Relaxed structures from a DFT study of Ru(CH2)Cp(CO)2 adsorbed on Ru(0001)

They can include metastable forms and reference structures, such as a clean host or a free molecule. Learned potentials proposed many of the starting structures, and made any amorphous part.

A slab (C8H7O2Ru101), relaxed in rev-vdW-DF2 with the first 50 atoms held:
118
Lattice="13.5531 0 0 -6.7765 11.7373 0 0 0 25" pbc="T T F"
Ru 0 1.565 6
Ru 2.711 1.565 6
Ru 5.421 1.565 6
Ru 8.132 1.565 6
Ru 10.842 1.565 6
Ru -1.355 3.912 6
Ru 1.355 3.912 6
Ru 4.066 3.912 6
Ru 6.777 3.912 6
Ru 9.487 3.912 6
Ru -2.711 6.26 6
Ru 0 6.26 6
Ru 2.711 6.26 6
Ru 5.421 6.26 6
Ru 8.132 6.26 6
Ru -4.066 8.607 6
Ru -1.355 8.607 6
Ru 1.355 8.607 6
Ru 4.066 8.607 6
Ru 6.776 8.607 6
Ru -5.421 10.955 6
Ru -2.711 10.955 6
Ru 0 10.955 6
Ru 2.711 10.955 6
Ru 5.421 10.955 6
Ru 1.355 0.782 8.138
Ru 4.066 0.782 8.138
Ru 6.777 0.782 8.138
Ru 9.487 0.782 8.138
Ru 12.198 0.782 8.138
Ru 0 3.13 8.138
Ru 2.711 3.13 8.138
Ru 5.421 3.13 8.138
Ru 8.132 3.13 8.138
Ru 10.843 3.13 8.138
Ru -1.355 5.477 8.138
Ru 1.355 5.477 8.138
Ru 4.066 5.477 8.138
Ru 6.777 5.477 8.138
Ru 9.487 5.477 8.138
Ru -2.711 7.825 8.138
Ru 0 7.825 8.138
Ru 2.711 7.825 8.138
Ru 5.421 7.825 8.138
Ru 8.132 7.825 8.138
Ru -4.066 10.172 8.138
Ru -1.355 10.172 8.138
Ru 1.355 10.172 8.138
Ru 4.066 10.172 8.138
Ru 6.777 10.172 8.138
Ru 0.003 1.569 10.271
Ru 2.715 1.565 10.274
Ru 5.42 1.565 10.271
Ru 8.131 1.562 10.278
Ru 10.833 1.568 10.271
Ru -1.355 3.915 10.265
Ru 1.353 3.913 10.277
Ru 4.069 3.909 10.274
Ru 6.782 3.913 10.281
Ru 9.488 3.914 10.277
Ru -2.712 6.261 10.272
Ru -0.002 6.257 10.264
Ru 2.712 6.256 10.271
Ru 5.421 6.26 10.272
Ru 8.136 6.258 10.27
Ru -4.057 8.612 10.258
Ru -1.359 8.602 10.28
Ru 1.345 8.609 10.272
Ru 4.066 8.63 10.251
Ru 6.759 8.613 10.275
Ru -5.416 10.949 10.264
Ru 2.732 10.944 10.3
Ru 5.418 10.933 10.268
Ru -2.707 10.954 10.277
Ru 0.001 10.956 10.278
Ru 1.398 0.801 12.322
Ru 4.07 0.778 12.338
Ru 6.78 0.781 12.339
Ru 9.46 0.794 12.341
Ru 12.196 0.851 12.338
Ru 0.013 3.149 12.327
Ru 2.713 3.13 12.336
Ru 5.422 3.123 12.339
Ru 8.138 3.119 12.342
Ru 10.828 3.151 12.327
Ru 1.351 5.449 12.325
Ru 4.064 5.421 12.329
Ru -1.356 5.478 12.343
Ru 6.784 5.459 12.35
Ru 9.513 5.452 12.338
Ru -2.709 7.827 12.336
Ru -0.035 7.822 12.328
Ru 2.645 7.781 12.346
Ru -4.054 10.177 12.335
Ru -1.35 10.169 12.341
Ru 1.321 10.192 12.338
Ru 8.144 7.801 12.364
Ru 6.845 10.184 12.438
Ru 5.461 7.771 12.462
Ru 4.037 10.175 12.571
C 3.87 8.529 13.928
C 5.617 11.03 13.854
C 6.77 7.479 14.037
H 7.875 7.827 14.221
O 12.404 0.424 14.43
O 2.898 7.941 14.476
H 6.663 6.62 14.726
Ru 5.569 9.185 14.786
H -6.205 10.87 16.486
H 7.686 8.192 16.634
C 6.562 10.127 16.601
H 4.697 11.379 16.585
C 6.734 8.717 16.654
C 5.154 10.396 16.656
H 5.219 7.042 16.797
C 5.431 8.108 16.752
H 3.387 9.022 16.79
C 4.465 9.154 16.767

A slab (C8H7O2Ru101), relaxed in rev-vdW-DF2 with the first 50 atoms held:
118
Lattice="13.5531 0 0 -6.7765 11.7373 0 0 0 25" pbc="T T F"
Ru 0 1.565 6
Ru 2.711 1.565 6
Ru 5.421 1.565 6
Ru 8.132 1.565 6
Ru 10.842 1.565 6
Ru -1.355 3.912 6
Ru 1.355 3.912 6
Ru 4.066 3.912 6
Ru 6.777 3.912 6
Ru 9.487 3.912 6
Ru -2.711 6.26 6
Ru 0 6.26 6
Ru 2.711 6.26 6
Ru 5.421 6.26 6
Ru 8.132 6.26 6
Ru -4.066 8.607 6
Ru -1.355 8.607 6
Ru 1.355 8.607 6
Ru 4.066 8.607 6
Ru 6.776 8.607 6
Ru -5.421 10.955 6
Ru -2.711 10.955 6
Ru 0 10.955 6
Ru 2.711 10.955 6
Ru 5.421 10.955 6
Ru 1.355 0.782 8.138
Ru 4.066 0.782 8.138
Ru 6.777 0.782 8.138
Ru 9.487 0.782 8.138
Ru 12.198 0.782 8.138
Ru 0 3.13 8.138
Ru 2.711 3.13 8.138
Ru 5.421 3.13 8.138
Ru 8.132 3.13 8.138
Ru 10.843 3.13 8.138
Ru -1.355 5.477 8.138
Ru 1.355 5.477 8.138
Ru 4.066 5.477 8.138
Ru 6.777 5.477 8.138
Ru 9.487 5.477 8.138
Ru -2.711 7.825 8.138
Ru 0 7.825 8.138
Ru 2.711 7.825 8.138
Ru 5.421 7.825 8.138
Ru 8.132 7.825 8.138
Ru -4.066 10.172 8.138
Ru -1.355 10.172 8.138
Ru 1.355 10.172 8.138
Ru 4.066 10.172 8.138
Ru 6.777 10.172 8.138
Ru 4.063 8.614 10.24
Ru -5.413 10.959 10.249
Ru -0.003 1.552 10.271
Ru 2.713 1.562 10.269
Ru 5.422 1.565 10.273
Ru 8.133 1.568 10.277
Ru 10.836 1.564 10.275
Ru -1.357 3.914 10.271
Ru 1.353 3.909 10.27
Ru 4.069 3.913 10.273
Ru 6.782 3.913 10.285
Ru 9.487 3.911 10.278
Ru -2.709 6.255 10.269
Ru -0.006 6.253 10.265
Ru 2.713 6.253 10.273
Ru 5.42 6.267 10.275
Ru 8.134 6.257 10.277
Ru -4.067 8.607 10.274
Ru -1.359 8.601 10.274
Ru 1.346 8.608 10.271
Ru 6.765 8.622 10.292
Ru 5.427 10.941 10.271
Ru -2.706 10.961 10.274
Ru 0.002 10.955 10.273
Ru 2.709 10.955 10.263
Ru 4.107 0.801 12.331
Ru 6.78 0.778 12.338
Ru 9.496 0.774 12.339
Ru 12.162 0.802 12.34
Ru 0.004 3.116 12.336
Ru 2.711 3.131 12.333
Ru 5.42 3.129 12.339
Ru 8.137 3.12 12.344
Ru 10.852 3.121 12.341
Ru 1.344 5.441 12.325
Ru 4.068 5.425 12.333
Ru -1.359 5.47 12.344
Ru 6.778 5.45 12.342
Ru 9.511 5.462 12.34
Ru -2.702 7.815 12.335
Ru -0.031 7.821 12.325
Ru 2.648 7.786 12.339
Ru -1.344 10.164 12.333
Ru 1.325 10.198 12.326
Ru 1.361 0.846 12.388
Ru 8.139 7.777 12.376
Ru -3.982 10.136 12.365
Ru 4.08 10.174 12.424
Ru 5.487 7.825 12.506
Ru 6.761 10.206 12.496
C -5.343 11.001 13.733
C 3.858 8.589 13.939
C 6.739 7.66 14.169
H 7.851 7.987 14.278
O 2.853 8.033 14.454
Ru 5.51 9.339 14.658
H 6.634 6.791 14.841
O -4.892 10.978 14.859
H 13.354 0.151 15.798
H 3.891 11.585 15.812
C 4.621 10.841 16.125
C 6.036 10.998 16.103
C 6.619 9.767 16.548
C 4.326 9.524 16.605
H 7.684 9.573 16.637
H 3.334 9.09 16.694
C 5.552 8.858 16.866
H 5.66 7.841 17.234

A slab (C8H7O2Ru101), relaxed in rev-vdW-DF2 with the first 50 atoms held:
118
Lattice="13.5531 0 0 -6.7765 11.7373 0 0 0 25" pbc="T T F"
Ru 0 1.565 6
Ru 2.711 1.565 6
Ru 5.421 1.565 6
Ru 8.132 1.565 6
Ru 10.842 1.565 6
Ru -1.355 3.912 6
Ru 1.355 3.912 6
Ru 4.066 3.912 6
Ru 6.777 3.912 6
Ru 9.487 3.912 6
Ru -2.711 6.26 6
Ru 0 6.26 6
Ru 2.711 6.26 6
Ru 5.421 6.26 6
Ru 8.132 6.26 6
Ru -4.066 8.607 6
Ru -1.355 8.607 6
Ru 1.355 8.607 6
Ru 4.066 8.607 6
Ru 6.776 8.607 6
Ru -5.421 10.955 6
Ru -2.711 10.955 6
Ru 0 10.955 6
Ru 2.711 10.955 6
Ru 5.421 10.955 6
Ru 1.355 0.782 8.138
Ru 4.066 0.782 8.138
Ru 6.777 0.782 8.138
Ru 9.487 0.782 8.138
Ru 12.198 0.782 8.138
Ru 0 3.13 8.138
Ru 2.711 3.13 8.138
Ru 5.421 3.13 8.138
Ru 8.132 3.13 8.138
Ru 10.843 3.13 8.138
Ru -1.355 5.477 8.138
Ru 1.355 5.477 8.138
Ru 4.066 5.477 8.138
Ru 6.777 5.477 8.138
Ru 9.487 5.477 8.138
Ru -2.711 7.825 8.138
Ru 0 7.825 8.138
Ru 2.711 7.825 8.138
Ru 5.421 7.825 8.138
Ru 8.132 7.825 8.138
Ru -4.066 10.172 8.138
Ru -1.355 10.172 8.138
Ru 1.355 10.172 8.138
Ru 4.066 10.172 8.138
Ru 6.777 10.172 8.138
Ru 2.71 6.249 10.242
Ru -0.003 1.566 10.278
Ru 2.711 1.572 10.277
Ru 5.426 1.566 10.277
Ru 8.135 1.567 10.275
Ru 10.84 1.567 10.275
Ru -1.353 3.917 10.277
Ru 1.355 3.911 10.26
Ru 4.068 3.912 10.262
Ru 6.775 3.915 10.275
Ru 9.487 3.913 10.27
Ru -2.708 6.262 10.268
Ru 0.005 6.258 10.266
Ru 5.414 6.257 10.266
Ru 8.128 6.261 10.268
Ru -4.067 8.603 10.28
Ru -1.365 8.626 10.262
Ru 1.369 8.602 10.31
Ru 4.051 8.6 10.311
Ru 6.784 8.624 10.262
Ru -5.423 10.96 10.274
Ru -2.71 10.961 10.274
Ru 0.002 10.961 10.282
Ru 2.71 10.96 10.274
Ru 5.418 10.96 10.282
Ru 1.361 0.792 12.341
Ru 4.064 0.792 12.341
Ru 6.775 0.798 12.345
Ru 9.489 0.791 12.341
Ru 12.203 0.798 12.343
Ru -0.007 3.121 12.338
Ru 2.713 3.123 12.34
Ru 5.432 3.116 12.339
Ru 8.139 3.132 12.339
Ru 10.839 3.132 12.339
Ru -1.39 5.448 12.325
Ru 6.816 5.445 12.325
Ru 9.488 5.484 12.331
Ru -2.74 7.836 12.325
Ru 8.162 7.833 12.325
Ru -4.065 10.18 12.335
Ru -1.368 10.2 12.332
Ru 1.345 10.21 12.346
Ru 4.077 10.209 12.346
Ru 6.789 10.201 12.332
Ru 1.346 5.439 12.444
Ru 4.086 5.436 12.447
Ru -0.074 7.877 12.353
Ru 5.493 7.876 12.355
Ru 2.709 7.903 12.495
C 0.795 6.573 13.956
C 4.637 6.561 13.959
O -0.136 7.202 14.486
O 5.55 7.213 14.491
C 2.724 8.426 14.483
Ru 2.709 6.267 14.7
H 1.817 8.871 14.922
H 3.641 8.868 14.905
H 3.248 3.446 15.603
H 0.751 4.426 15.931
C 2.989 4.418 16.015
C 1.675 4.938 16.191
H 4.997 5.344 16.415
C 3.913 5.423 16.447
C 1.783 6.269 16.724
C 3.174 6.56 16.887
H 0.952 6.93 16.956
H 3.598 7.488 17.261

A slab (C8H7O2Ru101), relaxed in rev-vdW-DF2 with the first 50 atoms held:
118
Lattice="13.5531 0 0 -6.7765 11.7373 0 0 0 25" pbc="T T F"
Ru 0 1.565 6
Ru 2.711 1.565 6
Ru 5.421 1.565 6
Ru 8.132 1.565 6
Ru 10.842 1.565 6
Ru -1.355 3.912 6
Ru 1.355 3.912 6
Ru 4.066 3.912 6
Ru 6.777 3.912 6
Ru 9.487 3.912 6
Ru -2.711 6.26 6
Ru 0 6.26 6
Ru 2.711 6.26 6
Ru 5.421 6.26 6
Ru 8.132 6.26 6
Ru -4.066 8.607 6
Ru -1.355 8.607 6
Ru 1.355 8.607 6
Ru 4.066 8.607 6
Ru 6.776 8.607 6
Ru -5.421 10.955 6
Ru -2.711 10.955 6
Ru 0 10.955 6
Ru 2.711 10.955 6
Ru 5.421 10.955 6
Ru 1.355 0.782 8.138
Ru 4.066 0.782 8.138
Ru 6.777 0.782 8.138
Ru 9.487 0.782 8.138
Ru 12.198 0.782 8.138
Ru 0 3.13 8.138
Ru 2.711 3.13 8.138
Ru 5.421 3.13 8.138
Ru 8.132 3.13 8.138
Ru 10.843 3.13 8.138
Ru -1.355 5.477 8.138
Ru 1.355 5.477 8.138
Ru 4.066 5.477 8.138
Ru 6.777 5.477 8.138
Ru 9.487 5.477 8.138
Ru -2.711 7.825 8.138
Ru 0 7.825 8.138
Ru 2.711 7.825 8.138
Ru 5.421 7.825 8.138
Ru 8.132 7.825 8.138
Ru -4.066 10.172 8.138
Ru -1.355 10.172 8.138
Ru 1.355 10.172 8.138
Ru 4.066 10.172 8.138
Ru 6.777 10.172 8.138
Ru -5.403 10.969 10.247
Ru 5.41 10.962 10.224
Ru -0.009 1.558 10.284
Ru 2.712 1.568 10.274
Ru 5.42 1.564 10.276
Ru 8.134 1.57 10.274
Ru 10.848 1.564 10.287
Ru -1.354 3.913 10.277
Ru 1.355 3.914 10.274
Ru 4.077 3.917 10.279
Ru 6.773 3.914 10.274
Ru 9.493 3.913 10.277
Ru -2.709 6.258 10.274
Ru -0.005 6.256 10.268
Ru 2.712 6.265 10.288
Ru 5.426 6.268 10.284
Ru 8.133 6.258 10.27
Ru -4.059 8.603 10.276
Ru -1.356 8.608 10.282
Ru 1.348 8.604 10.277
Ru 4.073 8.605 10.267
Ru 6.775 8.592 10.258
Ru -2.706 10.953 10.284
Ru -0.004 10.957 10.28
Ru 2.698 10.962 10.256
Ru 1.37 0.817 12.334
Ru 4.066 0.789 12.341
Ru 6.789 0.786 12.34
Ru 9.475 0.788 12.338
Ru 0.009 3.126 12.34
Ru 2.713 3.13 12.337
Ru 5.422 3.093 12.34
Ru 8.137 3.133 12.339
Ru 10.847 3.125 12.343
Ru -1.36 5.48 12.347
Ru 1.346 5.455 12.334
Ru 9.492 5.463 12.338
Ru -2.681 7.808 12.343
Ru -0.019 7.817 12.335
Ru -4.06 10.178 12.348
Ru -1.347 10.173 12.341
Ru 1.327 10.193 12.327
Ru 6.847 10.15 12.319
Ru 12.204 0.741 12.373
Ru 4.029 5.428 12.395
Ru 6.823 5.449 12.403
Ru 2.646 7.821 12.374
Ru 8.177 7.844 12.372
Ru 4.069 10.215 12.357
Ru 5.415 7.846 12.539
C 5.47 6.215 13.821
C 4.149 8.767 13.914
C 7.686 9.355 14.046
H 7.796 8.247 14.321
O 3.142 8.256 14.471
H -5.101 9.893 14.641
Ru 5.656 9.999 14.558
O 5.422 6.04 15.007
H 11.637 0.986 15.445
C 11.896 0.006 15.839
H 3.139 10.676 15.915
H 0.573 0.124 16.076
C 4.208 10.671 16.111
C 6.431 11.29 16.19
C 4.952 9.571 16.656
C 6.32 9.952 16.706
H 4.545 8.601 16.931
H 7.141 9.33 17.051
